Relaxed surfaces of Co2GeAs (Pmn21)

Miller indices refer to the conventional cell with roughly a = 3.4 Å, b = 5.3 Å, c = 5.8 Å. A slab's termination, or an adsorbate's site, needn't be the most stable one. Unless it was free, the lattice is the bulk crystal's, which may come from another functional.

A (101) slab (6 As, 12 Co and 6 Ge atoms), relaxed in r2SCAN with the first 12 atoms held:
24
Lattice="5.1969 0 0 0 6.7725 0 0 0 21.8502" pbc="T T F"
As 2.954 1.21 5.811
As 2.243 4.596 5.811
Co 1.329 2.605 6.717
Co 3.868 5.991 6.717
Co 3.802 3.182 6.917
Co 1.395 6.568 6.917
Ge 4.904 1.208 7.619
Ge 0.292 4.594 7.619
As 2.293 2.955 8.699
As 2.904 6.341 8.699
Co 1.319 0.994 9.525
Co 3.878 4.38 9.525
Co 3.861 1.46 9.753
Co 1.336 4.846 9.753
Ge 0.232 2.923 10.583
Ge 4.965 6.309 10.583
As 2.315 1.267 11.677
As 2.882 4.653 11.677
Co 3.933 2.692 12.43
Co 1.264 6.078 12.43
Co 1.312 3.229 12.594
Co 3.885 6.616 12.594
Ge 0.323 1.26 13.364
Ge 4.874 4.646 13.364

A (101) slab with H added as an adsorbate (12 As, 24 Co, 12 Ge and 1 H atoms), relaxed in r2SCAN with the first 24 atoms held:
49
Lattice="5.1969 6.7725 0 -5.1969 6.7725 0 0 0 21.8502" pbc="T T F"
As -2.954 4.596 5.811
As 2.243 4.596 5.811
As -2.243 7.983 5.811
As 2.954 7.983 5.811
Co 1.329 2.605 6.717
Co -1.329 5.991 6.717
Co 3.868 5.991 6.717
Co 1.329 9.377 6.717
Co -1.395 3.182 6.917
Co -3.802 6.568 6.917
Co 1.395 6.568 6.917
Co -1.395 9.955 6.917
Ge -0.292 1.208 7.619
Ge 0.292 4.594 7.619
Ge -0.292 7.981 7.619
Ge 0.292 11.367 7.619
As -2.293 6.341 8.699
As 2.904 6.341 8.699
As -2.904 9.727 8.699
As 2.293 9.727 8.699
Co -1.319 4.38 9.525
Co -3.878 7.766 9.525
Co 1.319 7.766 9.525
Co -1.319 11.153 9.525
Co 1.33 4.847 9.758
Co -1.337 8.233 9.753
Co 3.864 8.228 9.759
Co 1.338 11.621 9.764
Ge 0.225 2.925 10.589
Ge -0.247 6.312 10.605
Ge 0.229 9.696 10.59
Ge -0.218 13.086 10.6
As -2.869 8.052 11.647
As -2.322 4.626 11.65
As 2.885 4.669 11.681
As 2.309 8.029 11.684
Co -1.271 2.684 12.431
Co 1.235 6.07 12.426
Co -1.271 9.485 12.434
Co 1.32 3.228 12.592
Co -3.863 6.104 12.566
Co 3.906 6.623 12.602
Co 1.304 9.981 12.603
Co -1.356 6.573 12.704
Ge 0.311 1.289 13.379
Ge -0.321 4.616 13.381
Ge 0.29 8.023 13.375
Ge -0.313 11.422 13.382
H -2.689 6.328 13.662

A (101) slab with H added as an adsorbate (12 As, 24 Co, 12 Ge and 1 H atoms), relaxed in r2SCAN with the first 24 atoms held:
49
Lattice="5.1969 6.7725 0 -5.1969 6.7725 0 0 0 21.8502" pbc="T T F"
Ge 0.326 1.263 5.943
Ge -0.326 4.649 5.943
Ge 0.326 8.035 5.943
Ge -0.326 11.422 5.943
Co 1.321 3.234 6.698
Co -1.321 6.62 6.698
Co 3.876 6.62 6.698
Co 1.321 10.007 6.698
Co -1.264 2.697 6.878
Co -3.933 6.083 6.878
Co 1.264 6.083 6.878
Co -1.264 9.469 6.878
As -2.317 4.656 7.651
As 2.88 4.656 7.651
As -2.88 8.043 7.651
As 2.317 8.043 7.651
Ge 0.26 2.937 8.699
Ge -0.26 6.323 8.699
Ge 0.26 9.709 8.699
Ge -0.26 13.095 8.699
Co 1.332 4.87 9.541
Co -1.332 8.256 9.541
Co 3.865 8.256 9.541
Co 1.332 11.643 9.541
Co -1.316 4.418 9.77
Co -3.885 7.799 9.778
Co 1.318 7.8 9.774
Co -1.315 11.187 9.775
As -2.329 6.342 10.595
As 2.883 6.345 10.605
As -2.868 9.731 10.598
As 2.335 9.728 10.594
Ge -0.287 1.243 11.671
Ge 0.285 4.61 11.716
Ge -0.293 7.955 11.718
Ge 0.282 11.331 11.676
Co -1.391 3.186 12.394
Co 1.433 6.568 12.395
Co -1.392 9.932 12.397
Co -3.887 6.532 12.463
Co 1.341 2.626 12.59
Co -1.385 5.984 12.595
Co 1.33 9.375 12.575
Co 3.908 6.027 12.654
As -2.941 4.549 13.532
As 2.272 4.603 13.499
As -2.266 7.971 13.509
As 2.943 8.014 13.514
H 0.118 13.095 13.505

A (101) slab with H added as an adsorbate (12 As, 24 Co, 12 Ge and 1 H atoms), relaxed in r2SCAN with the first 24 atoms held:
49
Lattice="5.1969 6.7725 0 -5.1969 6.7725 0 0 0 21.8502" pbc="T T F"
As -2.954 4.596 5.811
As 2.243 4.596 5.811
As -2.243 7.983 5.811
As 2.954 7.983 5.811
Co 1.329 2.605 6.717
Co -1.329 5.991 6.717
Co 3.868 5.991 6.717
Co 1.329 9.377 6.717
Co -1.395 3.182 6.917
Co -3.802 6.568 6.917
Co 1.395 6.568 6.917
Co -1.395 9.955 6.917
Ge -0.292 1.208 7.619
Ge 0.292 4.594 7.619
Ge -0.292 7.981 7.619
Ge 0.292 11.367 7.619
As -2.293 6.341 8.699
As 2.904 6.341 8.699
As -2.904 9.727 8.699
As 2.293 9.727 8.699
Co -1.319 4.38 9.525
Co -3.878 7.766 9.525
Co 1.319 7.766 9.525
Co -1.319 11.153 9.525
Co 3.859 8.222 9.744
Co 1.339 4.842 9.75
Co -1.337 8.234 9.753
Co 1.339 11.614 9.756
Ge 0.227 2.919 10.561
Ge -0.229 6.309 10.566
Ge 0.235 9.696 10.58
Ge -0.23 13.078 10.578
As -2.276 4.665 11.74
As 2.877 4.668 11.682
As 2.302 8.034 11.67
As -2.902 8.071 11.677
Co -1.265 2.67 12.36
Co -3.928 6.097 12.413
Co 1.244 6.083 12.428
Co -1.258 9.477 12.421
Co -1.322 6.66 12.526
Co 1.292 3.26 12.565
Co 3.893 6.632 12.581
Co 1.316 10.01 12.582
Ge -0.314 11.437 13.342
Ge 0.306 1.306 13.37
Ge 0.319 8.027 13.362
Ge -0.309 4.664 13.494
H -0.803 4.673 14.953

A (101) slab with S added as an adsorbate (12 As, 24 Co, 12 Ge and 1 S atoms), relaxed in r2SCAN with the first 24 atoms held:
49
Lattice="5.1969 6.7725 0 -5.1969 6.7725 0 0 0 21.8502" pbc="T T F"
As -2.954 4.596 5.811
As 2.243 4.596 5.811
As -2.243 7.983 5.811
As 2.954 7.983 5.811
Co 1.329 2.605 6.717
Co -1.329 5.991 6.717
Co 3.868 5.991 6.717
Co 1.329 9.377 6.717
Co -1.395 3.182 6.917
Co -3.802 6.568 6.917
Co 1.395 6.568 6.917
Co -1.395 9.955 6.917
Ge -0.292 1.208 7.619
Ge 0.292 4.594 7.619
Ge -0.292 7.981 7.619
Ge 0.292 11.367 7.619
As -2.293 6.341 8.699
As 2.904 6.341 8.699
As -2.904 9.727 8.699
As 2.293 9.727 8.699
Co -1.319 4.38 9.525
Co -3.878 7.766 9.525
Co 1.319 7.766 9.525
Co -1.319 11.153 9.525
Co -1.336 8.24 9.743
Co 1.322 4.851 9.764
Co 3.868 8.224 9.769
Co 1.348 11.61 9.791
Ge 0.218 2.929 10.6
Ge -0.265 6.318 10.645
Ge 0.234 9.685 10.583
Ge -0.237 13.077 10.581
As -2.861 8.049 11.602
As -2.278 4.565 11.656
As 2.893 4.689 11.672
As 2.344 8.028 11.7
Co -3.854 6.014 12.392
Co 1.234 6.072 12.432
Co -1.274 9.485 12.399
Co -1.222 2.672 12.507
Co 1.345 3.227 12.566
Co 3.954 6.636 12.62
Co 1.294 9.975 12.604
Co -1.411 6.608 12.847
Ge -0.287 4.616 13.412
Ge 0.308 8.025 13.364
Ge -0.334 11.421 13.392
Ge 0.434 1.244 13.477
S -3.032 6.648 14.363

A (101) slab with S added as an adsorbate (12 As, 24 Co, 12 Ge and 1 S atoms), relaxed in r2SCAN with the first 24 atoms held:
49
Lattice="5.1969 6.7725 0 -5.1969 6.7725 0 0 0 21.8502" pbc="T T F"
Ge 0.326 1.263 5.943
Ge -0.326 4.649 5.943
Ge 0.326 8.035 5.943
Ge -0.326 11.422 5.943
Co 1.321 3.234 6.698
Co -1.321 6.62 6.698
Co 3.876 6.62 6.698
Co 1.321 10.007 6.698
Co -1.264 2.697 6.878
Co -3.933 6.083 6.878
Co 1.264 6.083 6.878
Co -1.264 9.469 6.878
As -2.317 4.656 7.651
As 2.88 4.656 7.651
As -2.88 8.043 7.651
As 2.317 8.043 7.651
Ge 0.26 2.937 8.699
Ge -0.26 6.323 8.699
Ge 0.26 9.709 8.699
Ge -0.26 13.095 8.699
Co 1.332 4.87 9.541
Co -1.332 8.256 9.541
Co 3.865 8.256 9.541
Co 1.332 11.643 9.541
Co -1.322 4.412 9.762
Co -3.875 7.806 9.786
Co 1.307 7.797 9.797
Co -1.317 11.197 9.784
As -2.312 6.342 10.639
As 2.879 6.35 10.607
As -2.848 9.728 10.603
As 2.327 9.738 10.609
Ge 0.253 4.575 11.612
Ge -0.301 1.19 11.718
Ge -0.304 8.062 11.663
Ge 0.273 11.404 11.719
Co -1.397 3.177 12.4
Co -3.757 6.596 12.423
Co 1.29 6.601 12.418
Co -1.395 9.959 12.433
Co 1.308 2.648 12.576
Co 3.787 5.999 12.63
Co 1.346 9.427 12.606
Co -1.246 5.993 12.778
As -2.977 4.632 13.547
As 2.971 8.032 13.54
As -2.287 8.06 13.536
As 2.18 4.591 13.557
S 0.282 6.058 14.264
